Relaxed structures: Hf2Mo

In Hf2Mo, every Mo atom was replaced by V, Cr, Mn or W. Each began in the structure of Hf2Mo, and the atoms and the lattice relaxed within its symmetry.

Hf2Mo (C2/m), relaxed in PBEsol:
{"group": "C2/m", "cell": {"a": 10.083, "b": 4.687, "c": 5.843, "beta": 124.17}, "sites": [["Hf", "4i", 0.0313, 0, 0.2788], ["Hf", "4i", 0.1756, 0.5, 0.0992], ["Mo", "4i", 0.148, 0.5, 0.5768]]}

Hf2Mo (C2/m), relaxed in HSE06:
{"group": "C2/m", "cell": {"a": 10.227, "b": 4.753, "c": 5.893, "beta": 123.73}, "sites": [["Hf", "4i", 0.0372, 0, 0.2835], ["Hf", "4i", 0.1755, 0.5, 0.097], ["Mo", "4i", 0.1429, 0.5, 0.5745]]}

Hf2V (C2/m), relaxed in r2SCAN:
{"group": "C2/m", "cell": {"a": 10.038, "b": 4.799, "c": 5.823, "beta": 124.54}, "sites": [["Hf", "4i", 0.0479, 0, 0.2955], ["Hf", "4i", 0.1697, 0.5, 0.0753], ["V", "4i", 0.1301, 0.5, 0.548]]}

Hf2V (C2/m), relaxed in HSE06:
{"group": "C2/m", "cell": {"a": 10.147, "b": 4.84, "c": 5.836, "beta": 125.0}, "sites": [["Hf", "4i", 0.05, 0, 0.7995], ["Hf", "4i", 0.168, 0.5, 0.264], ["V", "4i", 0.1264, 0.5, 0.7179]]}

Hf2Cr (C2/m), relaxed in r2SCAN:
{"group": "C2/m", "cell": {"a": 9.877, "b": 4.625, "c": 5.772, "beta": 123.45}, "sites": [["Cr", "4i", 0.1319, 0.5, 0.5713], ["Hf", "4i", 0.0469, 0, 0.2932], ["Hf", "4i", 0.1749, 0.5, 0.0866]]}

Hf2Cr (C2/m), relaxed in HSE06:
{"group": "C2/m", "cell": {"a": 9.927, "b": 4.618, "c": 5.787, "beta": 123.24}, "sites": [["Cr", "4i", 0.132, 0.5, 0.5702], ["Hf", "4i", 0.0474, 0, 0.2939], ["Hf", "4i", 0.1764, 0.5, 0.0915]]}

Hf2Mn (C2/m), relaxed in r2SCAN (doubtful: a missing or small moment may come from starting with too little spin, or none):
{"group": "C2/m", "cell": {"a": 10.121, "b": 4.362, "c": 6.077, "beta": 126.49}, "sites": [["Hf", "4i", 0.0598, 0, 0.3034], ["Hf", "4i", 0.1796, 0.5, 0.0851], ["Mn", "4i", 0.1353, 0.5, 0.6022]]}

Hf2W (C2/m), relaxed in r2SCAN:
{"group": "C2/m", "cell": {"a": 10.213, "b": 4.764, "c": 5.893, "beta": 124.1}, "sites": [["Hf", "4i", 0.0321, 0, 0.2804], ["Hf", "4i", 0.1743, 0.5, 0.0956], ["W", "4i", 0.1456, 0.5, 0.5753]]}

Hf2W (C2/m), relaxed in HSE06:
{"group": "C2/m", "cell": {"a": 10.248, "b": 4.774, "c": 5.911, "beta": 123.82}, "sites": [["Hf", "4i", 0.0348, 0, 0.2827], ["Hf", "4i", 0.1745, 0.5, 0.0949], ["W", "4i", 0.1434, 0.5, 0.5735]]}

Hf2Mn (C2/m), held on the lattice of Hf2Mo, spin-polarized, relaxed in PBEsol:
{"group": "C2/m", "cell": {"a": 10.083, "b": 4.687, "c": 5.843, "beta": 124.16}, "sites": [["Hf", "4i", 0.0579, 0, 0.3018], ["Hf", "4i", 0.1741, 0.5, 0.0765], ["Mn", "4i", 0.1301, 0.5, 0.5894]]}

Hf2Mn (C2/m), held on the lattice of Hf2Mo, spin-polarized, relaxed in HSE06 (doubtful):
{"group": "C2/m", "cell": {"a": 10.228, "b": 4.752, "c": 5.894, "beta": 123.72}, "sites": [["Hf", "4i", 0.0002, 0, 0.2491], ["Hf", "4i", 0.1745, 0.5, 0.1755], ["Mn", "4i", 0.1583, 0.5, 0.6603]]}
